KAgIrF6 (P312)

This crystal was built from Ag2IrF6 (P-31m; itself a constructed crystal) by replacing 50% of the Ag by K in an ordered pattern.

We optimised the atoms and lattice with plane-wave r2SCAN in our DFT code, keeping the symmetry. We then ran PBEsol+SOC (VASP) on the result. For comparison we relaxed it with PBEsol (our DFT code).

Computing times, on virtual CPUs of a shared AMD EPYC server
Method | k-points | One run
r2SCAN (our DFT code) | 7×7×6 | 1.7 min on 1 CPU
PBEsol (our DFT code) | 7×7×6 | 67 s on 1 CPU
PBEsol+SOC (VASP) | 7×7×6 | not given
r2SCAN-L (VASP) | 7×7×6 | not given
r2SCAN (our DFT code, second run) | 7×7×6 | 76 s on 1 CPU
HSE06 (VASP) | 6×6×6 | not given
One run is the wall time to compute the 9-atom cell from scratch, at fixed geometry with those k-points, plus any analysis of its bands, orbitals and charges, which differs between methods. HSE06 (VASP) takes its exact exchange from every second k-point along each axis.

Bulk KAgIrF6 was computed with parallel spins. At its relaxed geometry under PBEsol, the lower of two antiparallel starts ends within 15 meV per magnetic atom, so the true order is left open.

data_KAgIrF6
_symmetry_space_group_name_H-M 'P312'
_symmetry_Int_Tables_number 149
_cell_length_a 5.888
_cell_length_b 5.888
_cell_length_c 4.731
_cell_angle_alpha 90
_cell_angle_beta 90
_cell_angle_gamma 120
loop_
_atom_site_label
_atom_site_fract_x
_atom_site_fract_y
_atom_site_fract_z
F1 0.2815 0.0093 0.2738
K1 0.3333 0.6667 0
Ag1 0.6667 0.3333 0
Ir1 0 0 0.5

Band gap (eV): r2SCAN gives 0.00, PBEsol gives 0.00, PBEsol+SOC gives 0.26
Formation energy (eV/atom): r2SCAN gives −1.896, PBEsol gives −1.660
Spin moment per atom (μB): r2SCAN gives 0.11, PBEsol gives 0.11, PBEsol+SOC gives 0.03
Volume per atom (Å³): r2SCAN gives 15.78, PBEsol gives 15.77

It has no band gap in r2SCAN, and the states at the Fermi level are mainly Ir d and F p. Local-orbital LDA in the program SIESTA disagrees on the volume per atom, giving 14.51 Å³. The hybrid HSE06 in our DFT code has no result, as its electronic state failed the program's own checks.

At 0 K, r2SCAN finds it unstable, with imaginary vibration at the zone centre (down to 161i cm⁻¹).